Relaxed surfaces of NiWO4 (P2/c)

Miller indices refer to the conventional cell with roughly a = 4.6 Å, b = 5.7 Å, c = 4.9 Å, beta = 90.0°. A slab's termination, or an adsorbate's site, needn't be the most stable one. Unless it was free, the lattice is the bulk crystal's, which may come from another functional.

A (010) slab with H2O added as an adsorbate (2 H, 16 Ni, 65 O and 16 W atoms), relaxed in r2SCAN with the first 32 atoms held:
99
Lattice="-9.8051 0 0 -4.8771 -9.1662 0 0 0 24.6814" pbc="T T F"
O -10.126 -8.002 6.123
O -5.224 -8.002 6.124
O -11.903 -5.747 6.124
O -7 -5.747 6.124
O -10.139 -3.419 6.125
O -5.236 -3.419 6.124
O -7.013 -1.164 6.123
O -2.11 -1.164 6.123
Ni -8.57 -4.583 6.51
Ni -3.667 -4.583 6.51
Ni -8.583 0 6.51
Ni -3.679 0 6.51
W -11.014 -6.874 7.182
W -6.112 -6.874 7.183
W -6.125 -2.29 7.182
W -1.222 -2.291 7.183
O -12.551 -7.912 7.658
O -7.648 -7.912 7.658
O -9.477 -5.837 7.659
O -4.575 -5.837 7.658
O -7.661 -3.329 7.659
O -2.759 -3.329 7.658
O -9.49 -1.254 7.658
O -4.588 -1.254 7.658
O -10.114 -7.878 8.869
O -5.212 -7.878 8.869
O -11.914 -5.873 8.869
O -7.011 -5.873 8.869
O -10.127 -3.295 8.87
O -5.224 -3.295 8.869
O -7.023 -1.29 8.869
O -2.121 -1.29 8.869
W -8.559 -6.88 9.297
W -3.663 -6.874 9.3
W -8.574 -2.294 9.297
W -3.676 -2.29 9.299
Ni -11.009 -9.163 10.191
Ni -6.104 -9.161 10.195
Ni -11.027 -4.603 10.166
Ni -6.114 -4.577 10.206
O -12.702 -8.058 10.416
O -7.802 -8.069 10.414
O -9.319 -5.693 10.414
O -4.417 -5.677 10.412
O -7.809 -3.48 10.415
O -2.915 -3.476 10.42
O -9.337 -1.102 10.411
O -4.438 -1.106 10.418
O -10.242 -3.496 11.674
O -10.248 -8.066 11.769
O -5.336 -8.058 11.751
O -11.766 -5.678 11.783
O -6.863 -5.694 11.775
O -5.394 -3.47 11.82
O -6.908 -1.099 11.763
O -1.985 -1.087 11.793
Ni -13.465 -9.159 12.002
Ni -8.55 -4.607 11.991
Ni -3.673 -4.561 11.995
Ni -3.679 -0.008 11.995
W -10.96 -2.327 12.806
W -10.99 -6.866 12.891
W -6.081 -6.876 12.891
W -6.207 -2.274 12.918
O -12.536 -7.881 13.32
O -7.617 -7.929 13.315
O -9.427 -5.897 13.318
O -4.529 -5.86 13.299
O -2.755 -3.22 13.322
O -9.478 -1.317 13.293
O -4.588 -1.317 13.346
O -7.719 -3.325 13.352
O -10.14 -3.363 14.403
O -10.076 -7.954 14.52
O -5.14 -7.886 14.481
O -7.003 -5.88 14.524
O -11.881 -5.82 14.543
O -5.239 -3.45 14.524
O -7.041 -1.356 14.55
O -1.988 -1.312 14.78
W -13.396 -6.857 14.999
W -8.528 -6.944 15.006
W -3.815 -2.394 14.983
W -8.633 -2.425 15.141
H -1.477 -1.96 15.301
Ni -6.094 -4.679 15.73
Ni -6.162 -0.043 15.652
Ni -5.974 -9.011 15.754
Ni -10.938 -4.558 15.774
O -9.305 -0.985 15.947
O -2.872 -3.452 16.029
O -12.535 -7.99 16.065
O -7.611 -8.024 16.097
O -9.381 -5.842 16.086
O -4.527 -5.792 16.084
O -7.501 -3.438 16.11
O -4.622 -1.221 16.053
O -9.926 -3.248 16.789
H -9.317 -3.679 17.399

A (010) slab with H2O added as an adsorbate (2 H, 16 Ni, 65 O and 16 W atoms), relaxed in r2SCAN with the first 32 atoms held:
99
Lattice="-9.8051 0 0 -4.8771 -9.1662 0 0 0 24.6814" pbc="T T F"
O -10.126 -8.002 6.123
O -5.224 -8.002 6.124
O -11.903 -5.747 6.124
O -7 -5.747 6.124
O -10.139 -3.419 6.125
O -5.236 -3.419 6.124
O -7.013 -1.164 6.123
O -2.11 -1.164 6.123
Ni -8.57 -4.583 6.51
Ni -3.667 -4.583 6.51
Ni -8.583 0 6.51
Ni -3.679 0 6.51
W -11.014 -6.874 7.182
W -6.112 -6.874 7.183
W -6.125 -2.29 7.182
W -1.222 -2.291 7.183
O -12.551 -7.912 7.658
O -7.648 -7.912 7.658
O -9.477 -5.837 7.659
O -4.575 -5.837 7.658
O -7.661 -3.329 7.659
O -2.759 -3.329 7.658
O -9.49 -1.254 7.658
O -4.588 -1.254 7.658
O -10.114 -7.878 8.869
O -5.212 -7.878 8.869
O -11.914 -5.873 8.869
O -7.011 -5.873 8.869
O -10.127 -3.295 8.87
O -5.224 -3.295 8.869
O -7.023 -1.29 8.869
O -2.121 -1.29 8.869
W -8.563 -6.876 9.298
W -3.66 -6.876 9.297
W -8.576 -2.292 9.297
W -3.673 -2.293 9.298
Ni -6.106 -9.163 10.192
Ni -11.021 -4.586 10.188
Ni -6.117 -4.585 10.191
Ni -6.128 -0.003 10.192
O -12.702 -8.065 10.411
O -7.801 -8.062 10.415
O -9.322 -5.685 10.412
O -4.421 -5.688 10.414
O -7.814 -3.48 10.413
O -2.913 -3.483 10.413
O -9.338 -1.102 10.411
O -4.432 -1.105 10.415
O -10.245 -8.065 11.761
O -5.352 -8.054 11.771
O -11.768 -5.689 11.768
O -6.87 -5.679 11.779
O -10.27 -3.479 11.759
O -5.363 -3.484 11.77
O -6.883 -1.109 11.771
O -1.99 -1.1 11.767
Ni -13.458 -9.165 11.984
Ni -8.557 -9.164 11.997
Ni -8.57 -4.583 11.988
Ni -3.664 -4.591 11.99
W -11.001 -6.878 12.883
W -6.103 -6.865 12.895
W -6.136 -2.307 12.888
W -1.225 -2.294 12.875
O -12.55 -7.891 13.299
O -7.655 -7.868 13.32
O -9.453 -5.866 13.31
O -4.545 -5.877 13.32
O -7.69 -3.293 13.312
O -2.781 -3.298 13.307
O -9.488 -1.282 13.299
O -4.58 -1.292 13.32
O -10.083 -7.906 14.514
O -5.194 -7.919 14.521
O -11.919 -5.848 14.518
O -10.137 -3.318 14.512
O -5.217 -3.343 14.519
O -7.043 -1.263 14.53
O -2.157 -1.255 14.521
O -7.008 -5.819 14.557
W -13.447 -6.901 14.994
W -8.543 -6.854 15
W -8.601 -2.274 14.997
W -3.686 -2.303 14.976
Ni -10.994 -9.164 15.647
Ni -6.126 -9.158 15.665
Ni -11.016 -4.589 15.657
Ni -6.112 -4.558 15.805
O -12.553 -8.03 16.048
O -7.685 -8.002 16.066
O -4.498 -5.801 16.087
O -9.456 -5.741 16.057
O -7.766 -3.405 16.071
O -2.804 -3.439 16.054
O -4.579 -1.202 16.083
O -9.495 -1.147 16.054
H -5.351 -2.733 17.426
H -4.417 -3.954 17.465
O -5.353 -3.698 17.503

A (010) slab with NH3 added as an adsorbate (3 H, 1 N, 16 Ni, 64 O and 16 W atoms), relaxed in r2SCAN with the first 32 atoms held:
100
Lattice="-9.8051 0 0 -4.8771 -9.1662 0 0 0 24.6814" pbc="T T F"
O -10.126 -8.002 6.123
O -5.224 -8.002 6.124
O -11.903 -5.747 6.124
O -7 -5.747 6.124
O -10.139 -3.419 6.125
O -5.236 -3.419 6.124
O -7.013 -1.164 6.123
O -2.11 -1.164 6.123
Ni -8.57 -4.583 6.51
Ni -3.667 -4.583 6.51
Ni -8.583 0 6.51
Ni -3.679 0 6.51
W -11.014 -6.874 7.182
W -6.112 -6.874 7.183
W -6.125 -2.29 7.182
W -1.222 -2.291 7.183
O -12.551 -7.912 7.658
O -7.648 -7.912 7.658
O -9.477 -5.837 7.659
O -4.575 -5.837 7.658
O -7.661 -3.329 7.659
O -2.759 -3.329 7.658
O -9.49 -1.254 7.658
O -4.588 -1.254 7.658
O -10.114 -7.878 8.869
O -5.212 -7.878 8.869
O -11.914 -5.873 8.869
O -7.011 -5.873 8.869
O -10.127 -3.295 8.87
O -5.224 -3.295 8.869
O -7.023 -1.29 8.869
O -2.121 -1.29 8.869
W -8.563 -6.875 9.297
W -3.66 -6.876 9.298
W -8.575 -2.294 9.297
W -3.673 -2.293 9.298
Ni -11.022 -4.579 10.191
Ni -6.115 -4.588 10.193
Ni -6.131 -0.003 10.187
Ni -1.228 -0.002 10.192
O -12.706 -8.067 10.413
O -7.801 -8.063 10.413
O -9.325 -5.684 10.411
O -4.42 -5.689 10.416
O -7.811 -3.483 10.411
O -2.911 -3.478 10.416
O -9.336 -1.105 10.414
O -4.432 -1.102 10.412
O -10.258 -8.061 11.757
O -5.351 -8.07 11.775
O -11.784 -5.681 11.761
O -6.871 -5.695 11.775
O -10.266 -3.469 11.769
O -5.352 -3.482 11.76
O -6.877 -1.106 11.769
O -1.979 -1.095 11.782
Ni -8.557 -9.164 11.989
Ni -8.568 -4.583 11.982
Ni -3.666 -4.582 11.999
Ni -8.579 -0.009 11.991
W -11.022 -6.875 12.871
W -6.123 -6.891 12.893
W -11.015 -2.281 12.895
W -6.109 -2.296 12.882
O -12.576 -7.881 13.305
O -7.68 -7.876 13.317
O -9.479 -5.864 13.295
O -4.57 -5.876 13.321
O -7.654 -3.312 13.297
O -2.761 -3.283 13.323
O -9.456 -1.295 13.324
O -4.56 -1.282 13.31
O -10.13 -7.9 14.505
O -5.205 -7.925 14.534
O -7.03 -5.853 14.539
O -11.949 -5.838 14.512
O -10.106 -3.339 14.516
O -5.187 -3.32 14.512
O -7.027 -1.269 14.519
O -2.113 -1.232 14.562
W -8.598 -6.854 14.995
W -3.67 -6.891 14.981
W -8.552 -2.327 14.994
W -3.648 -2.264 14.999
Ni -6.092 -4.584 15.638
Ni -11.048 -4.574 15.655
Ni -6.128 -0.004 15.652
Ni -6.094 -9.136 15.83
O -7.655 -3.459 16.046
O -12.585 -8.018 16.054
O -7.797 -7.995 16.081
O -4.549 -5.773 16.08
O -9.492 -5.726 16.052
O -2.794 -3.412 16.07
O -9.404 -1.243 16.101
O -4.567 -1.158 16.06
H -5.378 -7.28 17.474
N -5.461 -8.289 17.572
H -14.344 -8.655 17.784
H -6.086 -8.48 18.347

A (010) slab (16 Ni, 64 O and 16 W atoms), relaxed in r2SCAN with the first 32 atoms held:
96
Lattice="-9.8051 0 0 -4.8771 -9.1662 0 0 0 24.6814" pbc="T T F"
O -10.126 -8.002 6.123
O -5.224 -8.002 6.124
O -11.903 -5.747 6.124
O -7 -5.747 6.124
O -10.139 -3.419 6.125
O -5.236 -3.419 6.124
O -7.013 -1.164 6.123
O -2.11 -1.164 6.123
Ni -8.57 -4.583 6.51
Ni -3.667 -4.583 6.51
Ni -8.583 0 6.51
Ni -3.679 0 6.51
W -11.014 -6.874 7.182
W -6.112 -6.874 7.183
W -6.125 -2.29 7.182
W -1.222 -2.291 7.183
O -12.551 -7.912 7.658
O -7.648 -7.912 7.658
O -9.477 -5.837 7.659
O -4.575 -5.837 7.658
O -7.661 -3.329 7.659
O -2.759 -3.329 7.658
O -9.49 -1.254 7.658
O -4.588 -1.254 7.658
O -10.114 -7.878 8.869
O -5.212 -7.878 8.869
O -11.914 -5.873 8.869
O -7.011 -5.873 8.869
O -10.127 -3.295 8.87
O -5.224 -3.295 8.869
O -7.023 -1.29 8.869
O -2.121 -1.29 8.869
W -8.562 -6.876 9.298
W -3.66 -6.876 9.298
W -8.575 -2.293 9.298
W -3.673 -2.293 9.298
Ni -11.02 -4.584 10.19
Ni -6.118 -4.584 10.191
Ni -6.13 -0.001 10.19
Ni -1.228 -0.001 10.19
O -12.704 -8.064 10.414
O -7.802 -8.064 10.413
O -9.323 -5.687 10.413
O -4.421 -5.687 10.413
O -7.814 -3.481 10.414
O -2.912 -3.481 10.414
O -9.336 -1.103 10.413
O -4.433 -1.103 10.413
O -10.253 -8.064 11.767
O -5.35 -8.064 11.767
O -11.775 -5.686 11.768
O -6.872 -5.687 11.768
O -10.266 -3.481 11.767
O -5.363 -3.481 11.767
O -6.885 -1.104 11.767
O -1.982 -1.103 11.768
Ni -8.569 -4.584 11.991
Ni -3.666 -4.584 11.991
Ni -8.581 -0.001 11.991
Ni -3.679 -0.001 11.991
W -11.014 -6.876 12.883
W -6.111 -6.876 12.883
W -6.124 -2.293 12.884
W -1.221 -2.292 12.883
O -12.565 -7.878 13.312
O -7.663 -7.877 13.312
O -9.462 -5.873 13.312
O -4.559 -5.873 13.312
O -7.676 -3.294 13.312
O -2.773 -3.294 13.312
O -9.475 -1.29 13.312
O -4.573 -1.29 13.312
O -10.1 -7.912 14.523
O -5.197 -7.912 14.523
O -11.929 -5.836 14.522
O -7.026 -5.836 14.523
O -10.113 -3.33 14.523
O -5.21 -3.329 14.523
O -7.039 -1.254 14.523
O -2.136 -1.254 14.523
W -8.563 -6.874 14.999
W -3.66 -6.874 15
W -8.576 -2.291 14.999
W -3.673 -2.291 14.999
Ni -11.021 -4.583 15.672
Ni -6.118 -4.583 15.671
Ni -6.131 0 15.671
Ni -1.229 0.001 15.672
O -12.577 -8.002 16.058
O -7.675 -8.003 16.057
O -9.451 -5.747 16.059
O -4.549 -5.746 16.058
O -7.688 -3.419 16.058
O -2.785 -3.42 16.058
O -9.464 -1.163 16.058
O -4.561 -1.163 16.058
